Relaxed crystal structures

CdCON2H4Cl2 (P-1), relaxed in r2SCAN+rVV10:
{"group": "P-1", "cell": {"a": 3.739, "b": 8.072, "c": 9.65, "alpha": 76.61, "beta": 85.79, "gamma": 83.43}, "sites": [["Cd", "2i", 0.2632, 0.3823, 0.1828], ["C", "2i", 0.322, 0.9713, 0.3135], ["O", "2i", 0.2145, 0.1228, 0.3245], ["N", "2i", 0.2285, 0.8385, 0.4151], ["N", "2i", 0.4804, 0.0613, 0.8012], ["H", "2i", 0.0826, 0.8579, 0.5041], ["H", "2i", 0.334, 0.7182, 0.4134], ["H", "2i", 0.3731, 0.182, 0.801], ["H", "2i", 0.3699, 0.964, 0.8697], ["Cl", "2i", 0.1899, 0.695, 0.9893], ["Cl", "2i", 0.2935, 0.5015, 0.6817]]}

Cd(NH3)2Cl2 (C2/m), relaxed in r2SCAN+rVV10:
{"group": "C2/m", "cell": {"a": 8.189, "b": 8.062, "c": 3.946, "beta": 89.72}, "sites": [["Cd", "2a", 0, 0, 0], ["Cl", "4h", 0, 0.2314, 0.5], ["N", "4i", 0.2752, 0, -0.0131], ["H", "4i", 0.3269, 0, 0.2204], ["H", "8j", 0.3199, 0.1013, 0.8623]]}

(NH4)2C2O4·H2O (P21212), relaxed in r2SCAN:
{"group": "P2_12_12", "cell": {"a": 7.995, "b": 10.291, "c": 3.718}, "sites": [["C", "4c", 0.0933, 0.0227, 0.0701], ["O", "4c", 0.2027, 0.9389, 0.1396], ["O", "4c", 0.121, 0.1406, 0.0036], ["O", "2b", 0, 0.5, 0.1828], ["N", "4c", 0.3911, 0.2249, 0.4271], ["H", "4c", 0.291, 0.1957, 0.2697], ["H", "4c", 0.4804, 0.2667, 0.2615], ["H", "4c", 0.353, 0.2954, 0.6079], ["H", "4c", 0.4381, 0.1456, 0.5644], ["H", "4c", 0.0974, 0.4804, 0.0303]]}

Cd(NH3)4C2O4 (P-1), relaxed in r2SCAN+rVV10:
{"group": "P-1", "cell": {"a": 6.162, "b": 5.333, "c": 6.915, "alpha": 96.85, "beta": 115.54, "gamma": 94.63}, "sites": [["Cd", "1a", 0, 0, 0], ["C", "2i", 0.5961, 0.6254, 0.0417], ["O", "2i", 0.638, 0.7179, 0.8997], ["O", "2i", 0.6943, 0.7105, 0.2416], ["N", "2i", 0.945, 0.2199, 0.2909], ["N", "2i", 0.234, 0.7692, 0.27], ["H", "2i", 0.8516, 0.3707, 0.2799], ["H", "2i", 0.8409, 0.0643, 0.297], ["H", "2i", 0.0996, 0.2614, 0.434], ["H", "2i", 0.2425, 0.5824, 0.2247], ["H", "2i", 0.1791, 0.7766, 0.3892], ["H", "2i", 0.4099, 0.8538, 0.3362]]}

(NH4)2Cd(NH3)2(C2O4)Cl2 (P-1), relaxed in r2SCAN+rVV10:
{"group": "P-1", "cell": {"a": 3.769, "b": 6.04, "c": 11.602, "alpha": 77.6, "beta": 90.32, "gamma": 88.7}, "sites": [["Cd", "1f", 0.5, 0, 0.5], ["Cl", "2i", 0.006, 0.8081, 0.3859], ["C", "2i", 0.9682, 0.407, 0.0576], ["O", "2i", 0.9176, 0.2094, 0.044], ["O", "2i", 0.9736, 0.4697, 0.1539], ["N", "2i", 0.5015, 0.8455, 0.1485], ["N", "2i", 0.4964, 0.3177, 0.3561], ["H", "2i", 0.6412, 0.9935, 0.123], ["H", "2i", 0.6813, 0.7104, 0.1584], ["H", "2i", 0.3732, 0.8429, 0.2264], ["H", "2i", 0.3164, 0.8296, 0.0843], ["H", "2i", 0.5415, 0.4541, 0.3921], ["H", "2i", 0.6885, 0.3174, 0.2942], ["H", "2i", 0.2654, 0.3513, 0.3089]]}

(NH4)2Cd(NH3)2(C2O4)Cl2 (P-1), relaxed in r2SCAN+rVV10:
{"group": "P-1", "cell": {"a": 6.031, "b": 5.015, "c": 10.902, "alpha": 93.56, "beta": 90.62, "gamma": 91.44}, "sites": [["Cd", "1a", 0, 0, 0], ["C", "2i", 0.4977, 0.8979, 0.0521], ["O", "2i", 0.3129, 0.8187, 0.0882], ["O", "2i", 0.6812, 0.8271, 0.0941], ["N", "2i", 1.0044, 0.36, 0.1361], ["H", "2i", 0.0258, 0.3044, 0.2242], ["H", "2i", 0.1324, 0.4912, 0.1225], ["H", "2i", 0.8623, 0.4639, 0.1308], ["N", "2i", 0.5337, 0.7349, 0.3453], ["H", "2i", 0.4287, 0.8964, 0.3575], ["H", "2i", 0.439, 0.5602, 0.3515], ["H", "2i", 0.6491, 0.7472, 0.4164], ["H", "2i", 0.6052, 0.7419, 0.2605], ["Cl", "2i", 0.2321, 0.2269, 0.3925]]}

(NH4)2Cd(NH3)2(C2O4)Cl2 (P2/c), relaxed in r2SCAN+rVV10:
{"group": "P2/c", "cell": {"a": 6.069, "b": 3.729, "c": 22.888, "beta": 101.66}, "sites": [["Cd", "2b", 0.5, 0.5, 0], ["Cl", "4g", 0.2123, 0.0067, 0.4426], ["C", "4g", 0.5932, -0.0023, 0.2794], ["O", "4g", 0.7933, 0.0335, 0.2737], ["O", "4g", 0.5272, 0.9571, 0.3276], ["N", "4g", 0.1529, 0.5216, 0.3214], ["N", "4g", 0.704, 0.4678, 0.4275], ["H", "4g", 0.0098, 0.675, 0.3094], ["H", "4g", 0.2913, 0.6926, 0.3258], ["H", "4g", 0.1535, 0.3921, 0.3609], ["H", "4g", 0.1622, 0.3312, 0.2891], ["H", "4g", 0.8666, 0.4059, 0.4458], ["H", "4g", 0.7033, 0.6973, 0.4034], ["H", "4g", 0.6457, 0.2733, 0.3968]]}
